Relaxed structures: amorphous Si50Na23P21Ba6 oxide

A learned potential made each cell by melting and quenching, and DFT then relaxed it at 0 K.

A cell of the glass, with its volume free (Ba2Na8O62P8Si18), relaxed in r2SCAN+rVV10:
98
Lattice="11.3908 0 0 0 11.3908 0 0 0 11.3908" pbc="T T T"
O 10.628 2.091 0.001
O 7.005 1.136 0.076
O 8.48 3.863 0.098
P 9.863 9.654 0.074
O 6.747 10.01 0.087
O 9.002 10.934 0.218
O 4.411 10.895 0.672
Si 1.099 11.015 0.661
P 7.429 11.271 0.682
O 8.812 6.188 0.984
O 9.714 8.762 1.273
O 2.092 10.053 1.466
Si 10.675 1.823 1.573
Na 3.217 4.808 1.595
O 0.332 0.55 1.743
Si 3.622 10.438 2.008
O 9.261 1.341 2.141
O 7.406 11.146 2.204
O 11.27 3.12 2.314
O 4.403 9.023 2.443
O 6.81 5.635 2.513
Si 8.404 6.04 2.561
Si 9.75 8.668 2.994
O 1.653 4.589 3.23
O 8.586 7.532 3.18
Si 8.73 0.3 3.309
O 3.524 11.377 3.253
O 9.198 4.912 3.356
O 4.554 4.987 3.391
O 9.273 10.147 3.437
P 0.772 3.427 3.605
O 11.15 8.326 3.592
P 5.805 5.696 3.743
O 5.557 7.295 3.693
P 4.395 8.319 3.819
O 1.431 2.184 4.076
Na 1.193 6.68 4.124
O 3.089 7.779 4.205
Na 5.437 0.293 4.372
O 7.63 0.944 4.423
Ba 1.047 10.953 4.398
O 9.984 0.909 4.476
O 11.155 3.936 4.693
O 4.98 9.35 4.846
Si 9.64 4.536 4.899
O 6.494 5.388 5.019
Na 3.056 4.619 5.159
Si 8.834 1.617 5.374
O 8.777 3.222 5.409
O 9.536 5.759 5.878
Na 10.781 7.649 6.174
O 1.64 6.04 6.26
O 0.757 9.415 6.405
Si 4.847 9.163 6.518
O 3.042 3.051 6.693
O 8.797 1.024 6.867
O 3.348 9.654 6.893
O 5.297 7.757 7.032
O 5.756 10.468 6.98
Ba 7.502 6.309 7.31
Si 1.874 9.251 7.492
O 4.191 1.058 7.644
O 9.277 8.486 7.704
Si 1.789 6.235 7.798
P 3.193 2.221 7.879
Si 5.383 0.091 8.185
O 2.053 7.806 8.23
Si 8.206 0.8 8.332
O 1.887 1.492 8.304
O 6.628 1.094 8.367
O 3.063 5.483 8.596
O 0.455 5.795 8.666
P 8.539 9.095 8.831
O 1.657 10.273 8.764
O 8.494 10.652 8.79
Na 4.221 7.453 9.039
O 11.085 0.686 9.23
O 3.651 2.962 9.167
O 10.96 3.363 9.151
O 7.221 8.51 9.163
Si 1.269 0.328 9.264
O 8.831 1.838 9.376
O 4.976 10.768 9.548
Si 10.359 2.027 9.817
Si 0.223 4.697 9.806
Si 3.214 4.44 9.857
O 8.268 5.89 9.969
O 9.493 8.89 10.196
O 1.672 4.315 10.476
O 1.752 0.449 10.827
O 4.308 4.734 10.944
O 10.552 5.255 10.922
O 4.751 8.428 10.886
Si 5.127 9.934 10.946
P 8.97 5.21 11.115
Na 6.748 7.362 11.117
Na 6.31 3.25 11.174
O 11.322 10.074 11.324

A cell of the glass, with its volume free (Ba2Na9O62P7Si19), relaxed in r2SCAN+rVV10:
99
Lattice="11.2481 0 0 0 11.2481 0 0 0 11.2481" pbc="T T T"
Si 7.69 6.903 0.037
O 0.289 8.01 0.069
O 8.632 8.127 0.097
O 0.762 4.209 0.511
O 10.808 1.936 0.598
O 2.968 9.849 0.566
O 6.164 7.173 0.694
O 8.191 5.541 0.825
O 4.709 3.953 0.924
O 8.309 1.172 1.16
Si 3.182 8.367 1.242
Si 0.454 8.108 1.62
Si 9.583 1.942 1.749
O 9.292 3.503 2.002
O 1.994 7.587 2.002
O 0.405 9.723 2.021
O 4.548 8.402 2.146
Si 8.313 4.779 2.23
P 5.694 7.35 2.157
Na 8.741 8.826 2.239
Si 5.183 4.399 2.411
O 4.941 6.036 2.509
O 6.82 4.228 2.641
O 10.643 7.362 2.589
O 1.482 0.573 2.804
Na 3.331 1.712 2.911
O 10.04 1.302 3.128
O 6.76 7.791 3.077
P 1.106 10.463 3.284
O 8.913 5.655 3.435
O 4.401 3.642 3.539
O 8.475 10.462 3.685
Si 10.356 6.363 3.854
O 2.117 9.577 3.928
Na 6.329 9.97 3.936
O 4.603 0.26 4.069
Na 10.95 3.202 4.064
Si 9.695 0.042 4.187
O 0.239 5.345 4.227
O 11.137 10.504 4.3
Na 2.633 5.155 4.627
O 10.013 7.432 5.078
O 8.979 3.301 5.412
Ba 6.361 3.853 5.411
P 4.097 0.392 5.463
O 2.878 1.429 5.454
O 4.646 5.854 5.543
O 9.61 0.697 5.672
O 0.843 2.709 5.905
O 5.197 1.299 6.238
O 6.738 10.341 6.348
O 3.828 10.458 6.308
Si 9.079 2.042 6.356
O 8.013 8.018 6.356
P 1.705 1.689 6.548
Na 10.937 4.619 6.463
P 9.511 7.517 6.571
Ba 1.576 9.162 6.724
O 1.896 5.241 6.754
O 7.558 1.651 6.92
Si 4.962 6.489 6.934
O 1.137 0.422 7.041
Si 6.408 0.538 7.038
O 5.49 8.032 6.953
Si 6.86 8.869 7.083
O 9.489 6.176 7.225
O 10.273 8.585 7.298
O 6.168 5.545 7.594
O 2.566 2.351 7.743
O 9.866 2.395 7.772
O 3.694 6.489 8.015
P 2.262 5.807 8.072
O 5.993 0.298 8.576
O 7.166 9.206 8.645
O 8.048 4.065 8.688
O 1.302 6.743 8.718
Si 6.846 5.099 8.989
Si 9.102 2.927 9.079
Si 2.508 2.977 9.218
O 2.478 4.605 9.15
O 2.287 9.596 9.215
Na 10.272 7.646 9.517
Si 6.27 10.237 9.525
O 5.723 4.26 9.79
O 7.352 6.387 9.776
O 8.408 1.711 9.871
O 1.155 2.413 10.008
O 4.907 9.563 9.963
O 3.768 2.551 10.126
O 10.227 3.61 10.081
Si 3.36 9.199 10.267
Si 5.096 3.197 10.805
O 7.082 10.827 10.793
Na 1.627 6.177 10.936
Na 0.786 10.31 10.886
Si 7.458 1.123 11.04
P 0.15 3.12 10.992
O 3.433 7.67 11.003
O 6.125 2.017 11.185

A cell of the glass, with its volume free (Ba3Na8O63P8Si18), relaxed in r2SCAN+rVV10:
100
Lattice="11.2989 0 0 0 11.2989 0 0 0 11.2989" pbc="T T T"
Na 0.552 2.207 0.026
P 3.506 2.69 0.087
O 0.051 6.503 0.151
O 4.688 6.895 0.166
P 5.266 8.267 0.262
O 2.767 1.411 0.38
Na 8.51 9.511 0.548
P 0.713 10.154 0.685
O 10.894 4.142 0.795
Ba 8.255 3.09 0.948
O 0.027 0.101 0.997
O 4.257 3.212 1.307
Na 3.985 11.166 1.494
O 8.177 0.42 1.57
Ba 2.997 5.453 1.672
O 5.075 8.834 1.745
O 6.689 5.014 1.873
O 1.273 9.323 1.893
O 9.108 9.773 2.904
P 8.628 11.187 2.885
Si 7.333 5.839 3.016
O 7.006 7.465 3.047
O 8.971 5.548 3.079
Si 5.414 7.955 3.154
O 4.417 6.768 3.413
O 9.711 0.851 3.542
Na 4.182 2.371 3.508
Si 1.244 9.361 3.552
O 2.461 3.819 3.749
O 0.132 4.598 3.73
O 4.028 0.141 3.769
O 7.394 0.052 3.896
O 0.607 2.151 3.89
O 0.692 10.808 3.946
O 2.751 9.122 4.031
O 0.347 8.157 4.131
Si 11.138 0.803 4.342
Si 9.973 5.095 4.263
O 5.342 9.113 4.307
P 1.153 3.559 4.407
Si 4.021 10.081 4.539
O 6.938 5.499 4.612
Na 8.612 8.458 4.665
O 5.507 3.423 4.947
O 9.392 3.849 5.104
O 10.138 6.375 5.226
Si 7.378 0.379 5.475
P 6.185 4.56 5.563
Na 3.489 7.099 5.597
Si 0.109 7.363 5.569
O 8.143 1.754 5.745
O 10.884 0.71 5.941
O 1.06 3.589 5.893
O 5.927 0.505 6.164
O 1.36 6.724 6.247
O 3.799 9.944 6.174
Si 8.582 3.17 6.306
O 8.166 10.468 6.263
O 5.258 5.514 6.399
O 10.554 8.454 6.472
O 7.285 4.145 6.613
O 1.959 0.323 6.988
Si 0.394 0.444 7.329
Si 3.178 10.676 7.453
O 9.326 3.124 7.725
Si 5.755 0.621 7.793
Si 8.22 10.584 7.917
P 5.128 5.76 8.041
Si 10.507 8.949 7.997
Ba 1.804 4.714 8.149
O 3.871 6.556 8.092
O 0.022 10.337 8.071
O 4.234 0.347 8.179
O 9.03 0.603 8.307
O 6.208 2.074 8.281
O 0.097 1.652 8.361
O 8.968 9.254 8.449
O 6.702 10.753 8.444
O 4.79 4.284 8.526
O 6.423 6.239 8.569
O 2.751 9.587 8.58
Si 9.82 1.952 8.801
Na 8.437 4.989 8.899
O 11.06 7.807 9.008
Si 5.693 3.159 9.398
O 11.034 4.865 9.612
Si 2.815 9.211 10.128
O 6.88 3.815 10.168
O 4.609 2.323 10.276
O 9.672 2.269 10.308
O 2.001 7.831 10.405
Si 0.377 7.737 10.495
O 2.604 3.772 10.772
O 4.304 9.282 10.759
P 10.53 5.132 11.026
O 9.066 5.527 11.023
Na 6.788 5.945 11.026
O 1.941 10.297 11.028
O 6.676 8.454 11.139
O 11.081 9.108 11.245

A cell of the glass, with its volume free (Ba2Na8O62P8Si18), relaxed in r2SCAN+rVV10:
98
Lattice="11.3109 0 0 0 11.3109 0 0 0 11.3109" pbc="T T T"
O 4.071 3.304 0.049
O 8.585 9.67 0.156
O 9.366 1.711 0.261
O 0.101 6.087 0.355
O 8.003 3.808 0.66
Si 1.637 5.668 0.739
P 10.425 7.247 0.753
Si 1.744 8.469 0.758
Si 7.193 10.329 0.779
O 0.093 8.507 0.93
P 2.546 11.29 1.1
O 2.28 7.052 1.341
O 6.226 9.212 1.312
O 1.09 0.522 1.508
O 2.416 9.734 1.505
O 1.518 4.499 1.84
O 3.581 0.626 1.942
O 9.597 7.041 1.94
O 7.684 0.054 1.973
Na 3.507 2.944 2.127
O 10.164 4.211 2.138
Si 8.577 3.911 2.209
O 10.199 0.545 2.8
Si 0.301 4.066 2.846
O 8.35 2.489 2.906
Na 7.66 8.122 2.941
Si 0.433 0.945 2.965
Si 8.625 0.903 2.956
O 7.704 5.014 3.019
O 0.599 2.532 3.183
Na 5.26 0.021 3.416
O 1.248 0.207 4.103
O 4.187 3.689 4.055
O 0.389 5.008 4.144
O 8.175 0.579 4.486
O 9.188 9.533 4.466
O 6.513 9.776 4.495
P 7.721 5.326 4.603
Na 4.525 8.644 4.566
O 10.437 7.29 4.722
O 7.483 6.781 4.803
O 9.238 4.939 4.95
Si 7.865 10.352 5.021
O 3.669 10.666 4.968
Si 10.641 5.755 5.106
Si 2.475 0.336 5.198
O 5.393 1.719 5.201
O 2.897 1.937 5.25
P 4.268 2.722 5.168
O 6.886 4.366 5.36
Si 10.15 8.683 5.47
O 0.294 9.36 5.752
O 3.017 7.525 6.068
O 1.698 0.152 6.632
Ba 7.556 2.251 6.627
O 4.326 3.48 6.589
O 11.101 5.716 6.631
O 7.906 10.616 6.653
Na 5.307 10.718 6.661
O 5.298 8.354 6.847
O 9.354 8.677 6.885
Si 0.607 10.354 6.992
P 4.078 7.536 7.1
Na 7.31 7.481 7.215
O 2.168 4.873 7.298
O 4.557 6.041 7.437
O 10.508 11.036 7.442
Si 3.735 4.634 7.538
O 9.791 3.172 7.635
Si 0.817 5.562 7.834
Si 9.099 10.213 7.796
O 1.214 9.573 8.295
O 5.869 0.915 8.472
O 3.481 8.036 8.503
O 1.063 6.958 8.587
O 8.418 0.127 8.878
P 10.562 3.313 8.893
O 0.114 4.613 8.943
Si 1.923 8.27 8.909
O 3.924 4.053 9.055
O 9.641 9.37 9.152
O 0.068 2.179 9.394
Si 7.035 0.707 9.517
O 7.321 8.121 9.521
Na 4.048 1.507 9.835
O 7.469 2.308 10.009
O 9.498 3.752 10.062
Si 8.642 8.617 10.186
Ba 10.991 11.272 10.45
O 2.003 8.534 10.497
P 3.957 4.56 10.566
O 2.444 5.139 10.759
O 4.888 5.685 10.755
O 9.651 7.413 10.754
O 2.571 0.101 10.925
P 8.606 2.808 10.927
Na 5.598 7.757 10.883
O 6.591 11.286 10.894

A cell of the glass, with its volume free (Ba2Na9O62P7Si19), relaxed in r2SCAN+rVV10:
99
Lattice="11.1126 0 0 0 11.1126 0 0 0 11.1126" pbc="T T T"
O 2.067 5.246 0.11
Na 10.823 8.604 0.175
O 5.053 2.956 0.292
Si 3.845 2.031 0.822
O 10.895 3.506 0.838
Si 5.535 4.428 0.782
P 7.983 7.406 1.126
O 9.677 10.366 1.082
O 8.484 5.932 1.351
O 2.74 3.037 1.509
Si 2.699 4.666 1.477
O 4.248 5.161 1.462
O 0.761 7.356 1.635
O 6.585 7.593 1.596
O 4.531 1.037 1.92
Ba 3.557 7.92 1.86
O 6.537 4.329 2.023
Na 0.607 0.476 2.163
O 8.902 8.207 2.226
O 2.591 10.57 2.339
Si 10.479 3.531 2.423
P 9.217 9.783 2.377
O 8.833 3.514 2.548
Si 7.963 4.907 2.584
O 2.028 5.378 2.784
Si 0.617 6.322 2.8
P 3.921 11.032 2.836
O 10.664 5.107 2.932
O 4.911 9.937 3.067
O 8.11 10.424 3.135
O 0.12 2.38 3.155
O 10.497 9.648 3.295
Na 8.094 1.566 3.763
O 7.755 5.652 3.962
Na 5.467 4.617 4.081
O 3.697 0.729 4.184
O 4.517 6.67 4.2
O 0.265 7.188 4.199
Ba 6.637 8.343 4.222
O 5.993 1.908 4.475
Si 10.923 8.707 4.563
O 3.809 3.167 4.681
Na 1.545 3.296 4.684
P 4.565 1.902 4.863
O 0.989 9.603 5.173
Na 9.641 5.602 5.354
O 9.597 8.594 5.547
O 9.246 1.486 5.708
O 10.642 3.671 5.66
Si 3.945 6.763 5.673
O 2.748 7.839 5.754
O 3.394 5.376 6.334
Si 2.072 9.178 6.29
O 4.38 1.418 6.389
P 10.075 2.51 6.413
O 3.176 10.359 6.414
O 5.714 10.379 6.404
O 5.175 7.324 6.605
O 7.603 8.001 6.796
P 4.487 11.037 6.92
Na 7.939 0.071 6.972
O 0.175 1.756 7.125
P 9.18 8.23 7.07
O 9.765 6.909 7.424
O 2.311 3.253 7.547
O 9.227 3.145 7.585
O 1.176 8.924 7.614
Si 3.098 4.65 7.749
Si 6.324 7.487 7.702
O 9.277 9.413 7.959
Si 1.317 2.138 8.236
O 6.724 6.017 8.274
O 4.396 0.062 8.429
O 4.502 4.492 8.544
O 2.123 0.831 8.592
O 6.887 3.431 8.647
O 2.114 5.585 8.614
O 3.414 8.363 8.625
Si 8.289 2.611 8.852
O 5.995 8.521 8.892
O 8.135 1.068 8.97
Si 6.025 4.724 9.006
Si 1.879 8.668 9.048
Na 8.885 6.084 9.417
O 0.557 2.774 9.535
Si 3.156 11.095 9.681
Si 4.593 8.549 9.801
O 1.114 7.51 9.905
O 10.927 5.242 9.969
Si 1.308 5.895 9.959
O 1.879 9.979 9.985
Na 8.238 10.189 9.967
O 9.064 3.413 10.084
Si 10.63 3.669 10.386
O 4.292 10.011 10.474
O 6.186 5.088 10.584
O 3.166 1.19 10.786
O 4.428 7.345 10.782
O 8.456 7.861 10.891

A cell of the glass, with its volume free (Ba2Na8O62P8Si18), relaxed in r2SCAN+rVV10:
98
Lattice="11.213 0 0 0 11.213 0 0 0 11.213" pbc="T T T"
O 3.13 0.168 0.241
O 3.437 5.609 0.275
Si 7.498 6.997 0.426
Si 9.814 5.002 0.458
Na 8.823 10.082 0.535
Na 7.805 2.472 0.609
O 5.991 6.396 0.606
O 0.073 11.184 0.739
P 4.373 10.75 0.76
O 8.444 5.719 0.91
O 4.133 2.869 1.057
O 5.442 0.68 1.173
O 7.777 8.243 1.344
O 10.842 7.983 1.543
O 9.156 1.064 1.595
Si 2.788 5.414 1.742
P 10.59 0.733 1.807
O 1.718 4.17 1.778
P 5.019 2.083 1.933
O 10.331 4.38 1.858
O 4.317 9.786 1.892
O 1.944 6.795 2.061
O 0.222 2.021 2.244
O 6.333 2.651 2.346
Si 0.37 3.613 2.517
Si 0.67 7.543 2.696
O 3.93 5.355 2.851
O 10.643 10.999 3.101
O 4.25 1.517 3.188
Na 8.471 6.847 3.207
Na 6.176 10.315 3.262
O 1.966 0.161 3.359
Na 3.641 8.446 3.544
O 1.184 8.879 3.46
O 11.138 6.573 3.773
Si 0.773 10.408 3.799
Si 3.351 0.545 4.118
O 0.364 3.987 4.102
Na 6.451 3.578 4.403
Si 3.8 5.279 4.502
O 4.059 10.455 4.643
O 2.229 5.73 4.741
O 6.98 5.905 4.658
Si 0.659 5.461 4.77
O 6.896 0.288 4.961
O 4.582 6.697 4.97
O 4.413 3.995 5.09
O 2.796 1.557 5.312
O 0.423 10.431 5.397
O 9.531 0.898 5.54
P 6.075 6.725 5.531
O 6.411 8.175 5.679
Si 7.94 0.927 5.907
O 0.018 5.703 6.213
Si 10.826 0.309 6.266
O 7.582 2.475 6.311
O 0.649 1.505 6.611
P 2.207 1.751 6.713
O 8.962 4.655 6.83
Ba 5.237 10.268 6.827
O 2.215 3.281 6.941
O 5.963 6.03 6.96
O 7.879 0.065 7.379
Si 8.17 3.416 7.502
Si 10.255 5.406 7.453
O 2.724 5.642 7.617
O 2.837 0.891 7.734
O 10.319 10.808 7.67
O 4.483 3.834 7.785
P 2.968 4.237 8.022
Si 5.647 4.928 8.105
O 9.787 6.785 8.178
O 8.618 9.077 8.192
P 8.886 10.603 8.349
O 9.194 2.548 8.406
O 6.964 4.021 8.384
O 10.968 4.448 8.543
O 5.909 8.737 8.86
O 3.565 9.641 8.924
Si 8.998 7.793 9.162
Si 10.433 3.105 9.372
O 2.554 3.852 9.391
O 5.194 5.639 9.465
Na 1.8 6.097 9.65
P 4.71 9.042 9.675
Ba 1.274 10.701 9.72
O 8.839 11.085 9.728
O 0.286 2.055 9.796
O 7.82 7.095 10.004
O 9.964 8.449 10.302
O 4.199 7.829 10.514
O 9.559 3.78 10.643
O 1.312 8.119 10.565
Si 4.738 6.322 10.83
O 5.214 10.093 10.789
Na 2.314 2.439 11.049
O 10.879 6.053 11.027
Si 11.152 7.693 11.156
